Relaxed surfaces of CdSi4Ge4S (R3m)

Miller indices refer to the conventional cell with roughly a = 3.9 Å, c = 49.1 Å. A slab's termination, or an adsorbate's site, needn't be the most stable one. Unless it was free, the lattice is the bulk crystal's, which may come from another functional.

A (11-20) slab (6 Cd, 24 Ge, 6 S and 24 Si atoms), relaxed in r2SCAN:
60
Lattice="6.8155 0 0 2.2718 16.4143 0 0 0 24.2173" pbc="T T F"
Ge 2.077 4.224 6.894
Ge 2.195 13.654 6.912
S 4.526 1.459 6.957
Ge 6.693 7.398 6.992
Ge 4.465 10.584 6.981
Cd 8.894 16.193 7.48
Si 4.206 3.406 7.622
Si 1.947 6.485 7.738
Si 4.286 12.875 7.728
Si 6.528 9.675 7.755
Cd 3.47 0.1 8.976
S 1.188 1.313 9.099
Si 1.232 3.492 9.066
Si 5.77 6.666 9.128
Si 3.53 9.88 9.121
Si 8.118 13.076 9.117
Ge 5.858 13.932 9.141
Ge 5.77 4.269 9.19
Ge 3.515 7.488 9.178
Ge 8.085 10.689 9.196
Cd 0.104 0.063 11.142
S 4.604 1.309 11.061
Ge 2.315 4.245 11.085
Si 2.321 6.651 11.129
Ge 6.872 7.46 11.12
Ge 4.634 10.692 11.099
Si 4.657 13.109 11.12
Ge 2.38 13.894 11.109
Si 4.596 3.478 11.153
Si 6.895 9.871 11.155
Cd 3.512 0.063 13.075
Si 1.188 3.478 13.065
Ge 5.723 4.245 13.133
Si 5.729 6.651 13.088
Ge 3.464 7.46 13.098
Si 3.487 9.871 13.062
Ge 8.042 10.692 13.118
Si 8.064 13.109 13.097
Ge 5.788 13.894 13.108
S 1.196 1.309 13.156
Ge 2.362 4.269 15.027
Ge 6.922 7.488 15.04
Ge 4.678 10.689 15.022
S 4.596 1.313 15.118
Si 2.362 6.666 15.089
Si 6.938 9.88 15.096
Si 4.711 13.076 15.101
Ge 2.45 13.932 15.077
Cd 0.062 0.1 15.242
Si 4.639 3.492 15.151
Si 5.355 6.485 16.479
Si 3.12 9.675 16.462
Si 7.694 12.875 16.49
Si 0.798 3.406 16.596
Cd 5.486 16.193 16.737
Ge 3.285 7.398 17.226
Ge 7.872 10.584 17.236
S 1.118 1.459 17.26
Ge 5.485 4.224 17.324
Ge 5.603 13.654 17.305

A (10-14) slab (8 Cd, 32 Ge, 8 S and 32 Si atoms), relaxed in r2SCAN with the first 32 atoms held:
80
Lattice="7.8699 0 0 0 17.0316 0 0 0 26.9048" pbc="T T F"
Ge 1.967 2.57 11.116
Ge 5.902 2.57 11.116
Cd 0 15.206 11.154
Cd 3.935 15.206 11.154
Si 1.967 8.577 11.81
Si 5.902 8.577 11.81
Ge 0 12.724 11.841
Ge 3.935 12.724 11.841
Si 0 2.118 12.419
Si 3.935 2.118 12.419
Ge 1.967 6.261 12.451
Ge 5.902 6.261 12.451
S 0 0.026 12.998
S 3.935 0.026 12.998
Si 1.967 12.266 13.146
Si 5.902 12.266 13.146
Si 0 5.796 13.758
Si 3.935 5.796 13.758
Ge 1.967 9.948 13.788
Ge 5.902 9.948 13.788
Ge 0 3.479 14.4
Ge 3.935 3.479 14.4
Cd 1.967 16.115 14.438
Cd 5.902 16.115 14.438
Si 0 9.486 15.094
Si 3.935 9.486 15.094
Ge 1.967 13.633 15.125
Ge 5.902 13.633 15.125
Si 1.967 3.027 15.704
Si 5.902 3.027 15.704
Ge 0 7.17 15.735
Ge 3.935 7.17 15.735
Ge 1.966 8.97 7.125
Si 7.092 3.93 7.416
Ge 3.974 1.469 7.59
Cd 6.612 13.854 7.696
Si 4.823 3.657 7.901
Ge 5.923 8.89 8.034
Cd 1.508 13.842 7.955
Ge 7.79 1.894 8.253
Si 3.797 7.889 8.439
Si 0.171 7.89 8.475
Ge 1.99 11.26 8.49
Ge 5.897 11.337 8.536
Si 2.065 1.216 9.093
Ge 3.929 5.518 9.096
Ge 7.852 5.518 9.09
Si 5.793 1.019 9.152
S 5.881 15.931 9.616
S 1.977 16.096 9.565
Si 0.033 11.29 9.917
Si 3.919 11.313 9.911
Si 1.955 4.914 10.401
Si 5.914 4.942 10.447
Ge 0.002 9.023 10.588
Ge 3.939 9.028 10.566
S 1.976 0.929 16.375
S 5.911 0.927 16.37
Si 7.864 13.137 16.382
Si 3.925 13.21 16.366
Ge 0.01 10.842 17.043
Ge 3.961 10.915 16.972
Si 1.991 6.881 17.106
Si 5.871 6.939 17.149
Ge 1.99 4.503 17.726
Ge 5.909 4.536 17.699
Cd 0 16.911 17.973
Cd 3.964 16.925 17.972
Si 5.888 10.698 18.38
Si 1.98 10.899 18.424
Ge 0.121 14.253 18.541
Si 0 3.577 18.641
Ge 2.903 8.686 18.619
Ge 3.854 14.271 18.559
Si 3.964 3.556 18.652
Si 5.917 13.091 18.909
Ge 5.369 8.338 19.271
S 3.949 1.847 19.715
S 0.006 1.858 19.692
Si 2.001 13.068 19.672

A (01-15) slab (4 Cd, 16 Ge, 4 S and 16 Si atoms), relaxed in r2SCAN with the first 10 atoms held:
40
Lattice="3.9349 0 0 1.9675 17.3692 0 0 0 27.2335" pbc="T T F"
Ge 3.935 4.802 13.631
Ge 1.967 8.195 13.603
Ge 3.935 11.585 13.574
Ge 1.967 1.405 13.657
S 1.967 15.612 13.765
Si 1.967 3.678 14.444
Si 3.935 7.073 14.417
Si 1.967 10.467 14.389
Cd 3.935 14.019 14.416
Si 3.935 0.294 14.475
S 3.935 1.203 6.843
Ge 1.967 4.271 6.923
Si 3.935 3.197 7.897
Si 1.967 11.528 7.893
Ge 3.935 7.842 7.966
Cd 1.967 0.405 8.106
Si 1.967 6.428 8.115
Si 3.935 10.204 8.072
Ge 1.967 12.495 10.191
Ge 3.935 2.603 10.308
Ge 3.935 9.217 10.407
S 3.935 16.785 10.413
Ge 1.967 5.956 10.477
Cd 1.967 15.021 11.03
Si 1.967 1.505 11.22
Si 3.935 4.811 11.227
Si 3.935 11.527 11.188
Si 1.967 8.179 11.258
Ge 3.935 6.995 16.762
Ge 1.967 10.409 16.824
Ge 3.935 0.118 16.902
Ge 1.967 3.714 16.921
S 3.935 14.478 17.033
Si 3.935 2.444 17.195
Cd 1.967 12.912 17.346
Si 3.935 9.299 17.608
Si 1.967 6.002 17.734
Si 3.935 16.545 18.011
Ge 3.935 7.883 19.52
Ge 1.967 6.49 20.197
